Relaxed structures from a DFT study of Ru(tmm)(CO)3 adsorbed on Ru/Si-terminated CsCl-type RuSi(110)

They can include metastable forms and reference structures, such as a clean host or a free molecule. Learned potentials proposed many of the starting structures, and made any amorphous part.

A slab (C7H6O3Ru57Si56), relaxed in rev-vdW-DF2 with the first 56 atoms held:
129
Lattice="14.3579 0 0 -4.786 11.8446 0 0 0 25" pbc="T T F"
Si 3.59 0 6
Si 10.768 0 6
Ru 1.196 0.846 6
Ru 8.375 0.846 6
Si 5.982 1.692 6
Si 13.161 1.692 6
Ru 3.59 2.538 6
Ru 10.768 2.538 6
Si 1.196 3.384 6
Si 8.375 3.384 6
Ru -1.196 4.23 6
Ru 5.982 4.23 6
Si 3.59 5.076 6
Si 10.768 5.076 6
Ru 1.196 5.922 6
Ru 8.375 5.922 6
Si -1.196 6.768 6
Si 5.982 6.768 6
Ru 3.59 7.614 6
Ru 10.768 7.614 6
Si 1.197 8.46 6
Si 8.375 8.46 6
Ru -1.196 9.306 6
Ru 5.982 9.306 6
Si -3.59 10.152 6
Si 3.59 10.152 6
Ru 1.197 10.999 6
Ru 8.375 10.999 6
Si 0 0 8.072
Si 7.179 0 8.072
Ru 4.786 0.846 8.072
Ru 11.965 0.846 8.072
Si 2.393 1.692 8.072
Si 9.572 1.692 8.072
Ru 0 2.538 8.072
Ru 7.179 2.538 8.072
Si 4.786 3.384 8.072
Si 11.965 3.384 8.072
Ru 2.393 4.23 8.072
Ru 9.572 4.23 8.072
Si 0 5.076 8.072
Si 7.179 5.076 8.072
Ru -2.393 5.922 8.072
Ru 4.786 5.922 8.072
Si 2.393 6.768 8.072
Si 9.572 6.768 8.072
Ru 0 7.614 8.072
Ru 7.179 7.614 8.072
Si -2.393 8.46 8.072
Si 4.786 8.46 8.072
Ru 2.393 9.306 8.072
Ru 9.572 9.306 8.072
Si 0 10.152 8.072
Si 7.179 10.152 8.072
Ru -2.393 10.999 8.072
Ru 4.786 10.999 8.072
Ru 1.19 0.848 10.091
Ru 8.38 0.853 10.086
Ru 3.585 2.534 10.086
Ru 10.78 2.526 10.1
Ru -1.196 4.225 10.094
Ru 5.98 4.228 10.084
Ru 1.191 5.923 10.085
Ru 8.375 5.92 10.085
Ru 3.591 7.614 10.081
Ru 10.769 7.615 10.085
Ru -1.196 9.309 10.085
Ru 5.989 9.307 10.088
Ru 1.201 11.001 10.084
Ru 8.367 11.011 10.098
Si 3.593 0 10.183
Si 10.768 -0.001 10.197
Si 5.982 1.692 10.186
Si 13.161 1.693 10.198
Si 1.199 3.386 10.187
Si 8.371 3.385 10.185
Si 3.59 5.078 10.182
Si 10.765 5.081 10.185
Si -1.196 6.774 10.185
Si 5.981 6.766 10.187
Si 1.198 8.461 10.186
Si 8.376 8.455 10.184
Si -3.585 10.148 10.184
Si 3.589 10.15 10.179
Ru 4.791 0.842 12.123
Ru 0.017 2.548 12.138
Ru 7.169 2.542 12.125
Ru 2.401 4.24 12.123
Ru 9.569 4.227 12.121
Ru -2.392 5.931 12.123
Ru 4.783 5.923 12.123
Ru 0 7.623 12.124
Ru 7.182 7.604 12.124
Ru 2.398 9.303 12.122
Ru 9.567 9.302 12.12
Ru -2.384 11.002 12.123
Ru 4.771 10.988 12.123
Ru 11.961 0.839 12.165
Si 11.96 3.408 12.227
Si -4.763 11.828 12.216
Si 2.417 1.704 12.288
Si 9.542 1.683 12.261
Si 4.782 3.387 12.296
Si 0.016 5.097 12.278
Si 7.173 5.07 12.292
Si 2.395 6.772 12.297
Si 9.573 6.762 12.293
Si -2.394 8.469 12.291
Si 4.783 8.453 12.298
Si 7.161 10.128 12.269
Si 0.011 10.157 12.292
Si 2.387 11.837 12.301
H 11.378 1.831 14.942
C 13.446 1.104 15.095
H -0.966 3.295 15.098
H 6.769 11.833 15.127
C 12.016 0.976 15.167
C -0.38 2.412 15.36
H 0.701 2.547 15.419
C 14.195 0.011 15.649
H 9.007 10.844 15.563
H 0.925 0.088 15.691
Ru 13.121 1.305 17.148
C 12.028 2.728 17.847
O 11.37 3.591 18.232
C 7.522 11.73 18.152
C 0.238 1.572 18.335
O 7.039 10.856 18.724
O 1.152 1.727 19.018

A slab (C7H6O3Ru57Si56), relaxed in rev-vdW-DF2 with the first 56 atoms held:
129
Lattice="14.3579 0 0 -4.786 11.8446 0 0 0 25" pbc="T T F"
Si 3.59 0 6
Si 10.768 0 6
Ru 1.196 0.846 6
Ru 8.375 0.846 6
Si 5.982 1.692 6
Si 13.161 1.692 6
Ru 3.59 2.538 6
Ru 10.768 2.538 6
Si 1.196 3.384 6
Si 8.375 3.384 6
Ru -1.196 4.23 6
Ru 5.982 4.23 6
Si 3.59 5.076 6
Si 10.768 5.076 6
Ru 1.196 5.922 6
Ru 8.375 5.922 6
Si -1.196 6.768 6
Si 5.982 6.768 6
Ru 3.59 7.614 6
Ru 10.768 7.614 6
Si 1.197 8.46 6
Si 8.375 8.46 6
Ru -1.196 9.306 6
Ru 5.982 9.306 6
Si -3.59 10.152 6
Si 3.59 10.152 6
Ru 1.197 10.999 6
Ru 8.375 10.999 6
Si 0 0 8.072
Si 7.179 0 8.072
Ru 4.786 0.846 8.072
Ru 11.965 0.846 8.072
Si 2.393 1.692 8.072
Si 9.572 1.692 8.072
Ru 0 2.538 8.072
Ru 7.179 2.538 8.072
Si 4.786 3.384 8.072
Si 11.965 3.384 8.072
Ru 2.393 4.23 8.072
Ru 9.572 4.23 8.072
Si 0 5.076 8.072
Si 7.179 5.076 8.072
Ru -2.393 5.922 8.072
Ru 4.786 5.922 8.072
Si 2.393 6.768 8.072
Si 9.572 6.768 8.072
Ru 0 7.614 8.072
Ru 7.179 7.614 8.072
Si -2.393 8.46 8.072
Si 4.786 8.46 8.072
Ru 2.393 9.306 8.072
Ru 9.572 9.306 8.072
Si 0 10.152 8.072
Si 7.179 10.152 8.072
Ru -2.393 10.999 8.072
Ru 4.786 10.999 8.072
Ru 1.194 0.846 10.081
Ru 8.374 0.846 10.085
Ru 3.595 2.538 10.084
Ru 10.77 2.539 10.084
Ru -1.194 4.234 10.085
Ru 5.986 4.233 10.088
Ru 1.202 5.927 10.085
Ru 8.358 5.945 10.108
Ru 3.596 7.618 10.09
Ru 10.763 7.607 10.087
Ru -1.201 9.304 10.084
Ru 6 9.283 10.109
Ru 1.196 10.995 10.085
Ru 8.367 11 10.087
Si 3.589 0 10.186
Si 10.767 0.007 10.184
Si 5.981 1.687 10.184
Si 13.163 1.695 10.186
Si 1.197 3.383 10.183
Si 8.379 3.377 10.183
Si 3.586 5.072 10.181
Si 10.775 5.075 10.183
Si -1.195 6.769 10.185
Si 5.981 6.768 10.206
Si 1.194 8.46 10.185
Si 8.376 8.461 10.207
Si -3.587 10.157 10.175
Si 3.584 10.156 10.185
Ru 4.788 0.841 12.123
Ru 11.963 0.861 12.124
Ru 0.004 2.539 12.122
Ru 7.177 2.528 12.123
Ru 2.388 4.222 12.122
Ru 9.576 4.233 12.117
Ru -2.382 5.919 12.126
Ru 4.764 5.904 12.128
Ru -0.004 7.616 12.123
Ru 2.382 9.307 12.126
Ru 9.595 9.327 12.12
Ru -2.394 11.003 12.121
Ru 4.789 10.999 12.118
Si 7.176 5.04 12.212
Si 9.609 6.776 12.247
Ru 7.184 7.614 12.201
Si 4.753 8.466 12.226
Si 7.198 10.187 12.239
Si 0.009 0.013 12.303
Si 2.394 1.69 12.295
Si 9.57 1.694 12.295
Si 4.771 3.365 12.298
Si 11.972 3.394 12.291
Si 0.008 5.074 12.297
Si 2.37 6.755 12.291
Si -2.381 8.471 12.303
Si -0.012 10.15 12.293
Si 2.394 11.836 12.291
H 6.388 8.581 14.77
C 7.161 7.83 14.935
H 8.203 8.143 14.863
C 6.819 6.436 15.045
H 4.667 6.824 15.156
H 8.877 5.819 15.434
C 5.47 6.144 15.446
H 5.182 5.103 15.602
C 7.826 5.586 15.615
H 7.595 4.53 15.766
Ru 6.805 6.968 17.066
C 5.591 8.303 17.747
C 8.396 7.632 17.925
O 4.847 9.094 18.127
C 6.406 5.658 18.387
O 9.365 8.013 18.414
O 6.163 4.836 19.156

A slab (C7H6O3Ru57Si56), relaxed in rev-vdW-DF2 with the first 56 atoms held:
129
Lattice="14.3579 0 0 -4.786 11.8446 0 0 0 25" pbc="T T F"
Si 3.59 0 6
Si 10.768 0 6
Ru 1.196 0.846 6
Ru 8.375 0.846 6
Si 5.982 1.692 6
Si 13.161 1.692 6
Ru 3.59 2.538 6
Ru 10.768 2.538 6
Si 1.196 3.384 6
Si 8.375 3.384 6
Ru -1.196 4.23 6
Ru 5.982 4.23 6
Si 3.59 5.076 6
Si 10.768 5.076 6
Ru 1.196 5.922 6
Ru 8.375 5.922 6
Si -1.196 6.768 6
Si 5.982 6.768 6
Ru 3.59 7.614 6
Ru 10.768 7.614 6
Si 1.197 8.46 6
Si 8.375 8.46 6
Ru -1.196 9.306 6
Ru 5.982 9.306 6
Si -3.59 10.152 6
Si 3.59 10.152 6
Ru 1.197 10.999 6
Ru 8.375 10.999 6
Si 0 0 8.072
Si 7.179 0 8.072
Ru 4.786 0.846 8.072
Ru 11.965 0.846 8.072
Si 2.393 1.692 8.072
Si 9.572 1.692 8.072
Ru 0 2.538 8.072
Ru 7.179 2.538 8.072
Si 4.786 3.384 8.072
Si 11.965 3.384 8.072
Ru 2.393 4.23 8.072
Ru 9.572 4.23 8.072
Si 0 5.076 8.072
Si 7.179 5.076 8.072
Ru -2.393 5.922 8.072
Ru 4.786 5.922 8.072
Si 2.393 6.768 8.072
Si 9.572 6.768 8.072
Ru 0 7.614 8.072
Ru 7.179 7.614 8.072
Si -2.393 8.46 8.072
Si 4.786 8.46 8.072
Ru 2.393 9.306 8.072
Ru 9.572 9.306 8.072
Si 0 10.152 8.072
Si 7.179 10.152 8.072
Ru -2.393 10.999 8.072
Ru 4.786 10.999 8.072
Ru 1.199 0.845 10.081
Ru 8.376 0.846 10.085
Ru 3.597 2.539 10.088
Ru 10.769 2.542 10.085
Ru -1.192 4.232 10.084
Ru 5.97 4.248 10.103
Ru 1.201 5.93 10.086
Ru 8.369 5.922 10.089
Ru 3.605 7.597 10.105
Ru 10.763 7.61 10.085
Ru -1.199 9.304 10.085
Ru 5.981 9.302 10.093
Ru 1.196 10.997 10.084
Ru 8.369 10.999 10.085
Si 10.769 0.006 10.185
Si 5.983 1.686 10.183
Si 13.163 1.692 10.186
Si 1.195 3.381 10.177
Si 8.381 3.38 10.184
Si 3.59 5.075 10.203
Si 10.772 5.077 10.183
Si -1.197 6.768 10.186
Si 5.983 6.769 10.202
Si 1.191 8.462 10.185
Si 8.379 8.463 10.184
Si -3.589 10.154 10.182
Si 3.586 10.159 10.184
Si -1.198 11.842 10.187
Ru 4.789 0.834 12.124
Ru 11.964 0.854 12.124
Ru 0.004 2.533 12.121
Ru 7.174 2.534 12.118
Ru 2.372 4.217 12.122
Ru 9.582 4.234 12.124
Ru -2.389 5.919 12.122
Ru -0.011 7.618 12.126
Ru 7.2 7.627 12.134
Ru 2.391 9.303 12.12
Ru 9.579 9.316 12.123
Ru -2.395 10.998 12.123
Ru 4.787 11.009 12.123
Si 7.208 5.061 12.212
Ru 4.785 5.917 12.183
Si 2.358 6.76 12.249
Si 4.785 8.49 12.223
Si 0.002 0.003 12.297
Si 2.388 1.682 12.3
Si 9.571 1.702 12.291
Si 4.767 3.356 12.259
Si 11.978 3.388 12.293
Si -0.011 5.066 12.303
Si 9.596 6.782 12.294
Si -2.4 8.463 12.295
Si -0.005 10.145 12.292
Si 7.195 10.173 12.283
Si 2.394 11.839 12.294
H 4.114 6.907 14.842
H 4.242 5.051 14.985
C 4.727 6.026 15.039
C 6.162 6.125 15.052
H 6.154 8.316 15.107
C 6.706 7.414 15.379
H 6.441 4.003 15.484
H 7.786 7.524 15.484
C 6.859 5.003 15.615
H 7.946 5.055 15.707
Ru 5.749 6.285 17.093
C 4.669 7.724 17.786
C 4.864 4.861 18.034
O 4.03 8.6 18.17
C 7.175 6.49 18.342
O 4.344 3.985 18.57
O 8.064 6.609 19.064

A slab (C7H6O3Ru57Si56), relaxed in rev-vdW-DF2 with the first 56 atoms held:
129
Lattice="14.3579 0 0 -4.786 11.8446 0 0 0 25" pbc="T T F"
Si 3.59 0 6
Si 10.768 0 6
Ru 1.196 0.846 6
Ru 8.375 0.846 6
Si 5.982 1.692 6
Si 13.161 1.692 6
Ru 3.59 2.538 6
Ru 10.768 2.538 6
Si 1.196 3.384 6
Si 8.375 3.384 6
Ru -1.196 4.23 6
Ru 5.982 4.23 6
Si 3.59 5.076 6
Si 10.768 5.076 6
Ru 1.196 5.922 6
Ru 8.375 5.922 6
Si -1.196 6.768 6
Si 5.982 6.768 6
Ru 3.59 7.614 6
Ru 10.768 7.614 6
Si 1.197 8.46 6
Si 8.375 8.46 6
Ru -1.196 9.306 6
Ru 5.982 9.306 6
Si -3.59 10.152 6
Si 3.59 10.152 6
Ru 1.197 10.999 6
Ru 8.375 10.999 6
Si 0 0 8.072
Si 7.179 0 8.072
Ru 4.786 0.846 8.072
Ru 11.965 0.846 8.072
Si 2.393 1.692 8.072
Si 9.572 1.692 8.072
Ru 0 2.538 8.072
Ru 7.179 2.538 8.072
Si 4.786 3.384 8.072
Si 11.965 3.384 8.072
Ru 2.393 4.23 8.072
Ru 9.572 4.23 8.072
Si 0 5.076 8.072
Si 7.179 5.076 8.072
Ru -2.393 5.922 8.072
Ru 4.786 5.922 8.072
Si 2.393 6.768 8.072
Si 9.572 6.768 8.072
Ru 0 7.614 8.072
Ru 7.179 7.614 8.072
Si -2.393 8.46 8.072
Si 4.786 8.46 8.072
Ru 2.393 9.306 8.072
Ru 9.572 9.306 8.072
Si 0 10.152 8.072
Si 7.179 10.152 8.072
Ru -2.393 10.999 8.072
Ru 4.786 10.999 8.072
Ru 1.193 0.844 10.084
Ru 8.383 0.834 10.098
Ru 3.589 2.535 10.085
Ru 10.762 2.538 10.088
Ru -1.198 4.231 10.081
Ru 5.982 4.23 10.086
Ru 1.202 5.922 10.085
Ru 8.376 5.925 10.085
Ru 3.588 7.621 10.094
Ru 10.771 7.616 10.084
Ru -1.192 9.311 10.086
Ru 5.971 9.317 10.099
Ru 1.203 10.996 10.091
Ru 8.371 10.992 10.086
Si 3.586 0 10.183
Si 10.768 0.001 10.196
Si 5.978 1.697 10.184
Si 13.162 1.694 10.179
Si 1.195 3.383 10.186
Si 8.375 3.39 10.184
Si 3.589 5.071 10.185
Si 10.769 5.078 10.187
Si -1.197 6.766 10.181
Si 5.986 6.763 10.185
Si 1.194 8.459 10.187
Si 8.38 8.459 10.185
Si -3.589 10.153 10.186
Si 3.59 10.152 10.198
Ru 4.777 0.842 12.123
Ru 11.979 0.856 12.123
Ru -0.005 2.541 12.122
Ru 7.184 2.542 12.12
Ru 2.393 4.221 12.124
Ru 9.569 4.24 12.124
Ru -2.39 5.922 12.123
Ru 4.785 5.914 12.123
Ru -0.008 7.604 12.123
Ru 7.182 7.617 12.122
Ru 2.376 9.298 12.14
Ru 9.581 9.303 12.125
Ru -2.398 11.002 12.123
Si 7.157 0.017 12.216
Si 4.791 8.437 12.228
Ru 4.791 11.006 12.163
Si 0.005 0.007 12.301
Si 2.382 1.687 12.292
Si 9.59 1.716 12.272
Si 4.787 3.375 12.291
Si 11.967 3.391 12.297
Si -0.002 5.072 12.297
Si 7.178 5.082 12.292
Si 2.377 6.748 12.277
Si 9.578 6.774 12.292
Si -2.39 8.457 12.296
Si -0.025 10.14 12.286
Si 7.208 10.162 12.262
H 5.336 9.957 14.958
H 3.284 8.543 15.092
C 3.285 10.735 15.098
C 4.718 10.826 15.186
H 5.204 11.802 15.151
C 2.718 9.44 15.349
H 1.634 9.331 15.399
C 7.345 -0.001 15.65
H 7.773 1.001 15.572
H 1.469 11.794 15.682
Ru 3.585 10.517 17.152
C 4.632 9.062 17.856
C 9.213 0.065 18.17
O 5.26 8.179 18.244
C 2.092 10.285 18.324
O 9.715 0.924 18.748
O 1.167 10.151 18.997
